Relaxed structures from a DFT study of anatase TiO2 with 1 Ca for Ti and 1 O vacancy in 16 formula units; lowest arrangement found, stress-free

They can include metastable forms, forms that only their symmetry keeps from distorting, and reference structures, such as a clean host or a free molecule. Many lattices were held, and may come from another functional. Learned potentials proposed many of the starting structures, and made any amorphous part.

A crystal, started in the anatase structure (1 Ca, 31 O and 15 Ti atoms), relaxed in PBEsol with the lattice free:
47
Lattice="7.5674 0.0009 0.008 0.0009 7.5532 0.0051 0.0098 0.0061 9.8031" pbc="T T T"
Ti 3.781 0.095 0.034
Ti 7.475 0.096 0.037
Ti 3.779 3.879 0.04
Ti 7.476 3.879 0.042
O 3.849 1.987 0.427
O 7.414 1.987 0.429
O 3.717 5.764 0.353
O 7.565 5.764 0.351
O 3.775 0.11 1.979
O 7.521 0.112 1.979
O 3.763 3.86 1.983
O 7.53 3.859 1.984
Ti 3.792 1.989 2.404
Ti 7.505 1.988 2.406
Ti 0.071 5.766 2.417
Ti 3.831 5.767 2.432
O 1.866 5.743 2.676
O 5.648 5.726 2.705
O 1.862 1.975 2.822
O 5.645 1.985 2.868
O 3.882 5.819 4.325
O 7.414 5.818 4.312
O 3.767 2.002 4.4
O 7.522 2.003 4.402
Ti 1.861 1.992 4.745
Ti 5.651 5.771 4.836
Ti 5.645 1.996 4.886
Ca 1.863 5.763 4.97
O 5.646 3.881 5.349
O 5.647 0.125 5.354
O 1.86 0.496 5.772
O 1.86 3.49 5.776
O 5.644 2.002 6.897
O 5.652 5.775 6.911
Ti 5.645 0.12 7.336
Ti 5.645 3.882 7.343
O 1.859 5.77 7.254
Ti 1.861 4.009 7.575
Ti 1.862 7.531 7.576
O 3.744 0.221 7.813
O 7.544 0.227 7.818
O 3.745 3.775 7.817
O 7.544 3.77 7.822
O 5.642 0.042 9.344
O 5.642 3.947 9.349
O 1.86 0.22 9.457
O 1.861 3.763 9.459

A crystal, started in the anatase structure (CaTi15O31), relaxed in r2SCAN+rVV10 with the lattice free:
{"group": "Pm", "cell": {"a": 7.578, "b": 7.553, "c": 9.792, "beta": 90.12}, "sites": [["Ca", "1a", 0.2457, 0, 0.493], ["O", "1a", 0.001, 0, 0.9659], ["O", "1a", 0.2445, 0, 0.2591], ["O", "1a", 0.2462, 0, 0.7281], ["O", "1a", 0.4897, 0, 0.9653], ["O", "1a", 0.5125, 0, 0.5592], ["O", "1a", 0.7459, 0, 0.2955], ["O", "1a", 0.7459, 0, 0.7255], ["O", "1a", 0.9793, 0, 0.5608], ["O", "1b", 0.2457, 0.5, 0.713], ["O", "1b", 0.4972, 0.5, 0.5515], ["O", "1b", 0.5102, 0.5, 0.9572], ["O", "1b", 0.7448, 0.5, 0.2969], ["O", "1b", 0.7457, 0.5, 0.7083], ["O", "1b", 0.9781, 0.5, 0.9573], ["O", "1b", 0.9935, 0.5, 0.5517], ["O", "2c", 0.2446, 0.267, 0.0354], ["O", "2c", 0.2451, 0.3014, 0.4119], ["O", "2c", 0.4937, 0.2652, 0.2036], ["O", "2c", 0.4979, 0.2517, 0.7982], ["O", "2c", 0.7443, 0.2403, 0.047], ["O", "2c", 0.7455, 0.2513, 0.4552], ["O", "2c", 0.9939, 0.2519, 0.7985], ["O", "2c", 0.996, 0.266, 0.2035], ["Ti", "1a", 0.0089, 0, 0.7537], ["Ti", "1a", 0.505, 0, 0.7526], ["Ti", "1a", 0.7463, 0, 0.5081], ["Ti", "1b", 0.2453, 0.5, 0.5165], ["Ti", "1b", 0.501, 0.5, 0.7552], ["Ti", "1b", 0.7454, 0.5, 0.5024], ["Ti", "1b", 0.9912, 0.5, 0.7554], ["Ti", "2c", 0.2448, 0.2337, 0.2279], ["Ti", "2c", 0.4995, 0.2496, 0.9969], ["Ti", "2c", 0.7449, 0.2509, 0.2521], ["Ti", "2c", 0.9876, 0.2497, 0.997]]}

A crystal, started in the anatase structure (CaTi15O31), relaxed in LDA with the lattice free:
{"group": "Pm", "cell": {"a": 7.488, "b": 7.494, "c": 9.724, "beta": 90.25}, "sites": [["Ca", "1a", 0.2402, 0, 0.5069], ["O", "1a", 0.2373, 0, 0.7398], ["O", "1a", 0.249, 0, 0.2736], ["O", "1a", 0.5042, 0, 0.9651], ["O", "1a", 0.5379, 0, 0.5882], ["O", "1a", 0.7439, 0, 0.2867], ["O", "1a", 0.9372, 0, 0.5869], ["O", "1a", 0.9728, 0, 0.9647], ["O", "1b", 0.2348, 0.5, 0.7041], ["O", "1b", 0.2554, 0.5, 0.2786], ["O", "1b", 0.4771, 0.5, 0.9529], ["O", "1b", 0.4835, 0.5, 0.5434], ["O", "1b", 0.7334, 0.5, 0.7025], ["O", "1b", 0.7403, 0.5, 0.2918], ["O", "1b", 0.9813, 0.5, 0.5458], ["O", "1b", 0.9978, 0.5, 0.9521], ["O", "2c", 0.2131, 0.2654, 0.4398], ["O", "2c", 0.2377, 0.2451, 0.0357], ["O", "2c", 0.491, 0.2501, 0.202], ["O", "2c", 0.5019, 0.2492, 0.7969], ["O", "2c", 0.7323, 0.2517, 0.4483], ["O", "2c", 0.7381, 0.2657, 0.0427], ["O", "2c", 0.9683, 0.2487, 0.7961], ["O", "2c", 0.9877, 0.254, 0.2013], ["Ti", "1a", 0.0034, 0, 0.7711], ["Ti", "1a", 0.4714, 0, 0.7719], ["Ti", "1a", 0.7377, 0, 0.4829], ["Ti", "1b", 0.2355, 0.5, 0.4902], ["Ti", "1b", 0.4846, 0.5, 0.7482], ["Ti", "1b", 0.7352, 0.5, 0.4978], ["Ti", "1b", 0.9836, 0.5, 0.7467], ["Ti", "2c", 0.2372, 0.2478, 0.2476], ["Ti", "2c", 0.4873, 0.2554, 0.0036], ["Ti", "2c", 0.7381, 0.2548, 0.2445], ["Ti", "2c", 0.9881, 0.2558, 0.0024]]}
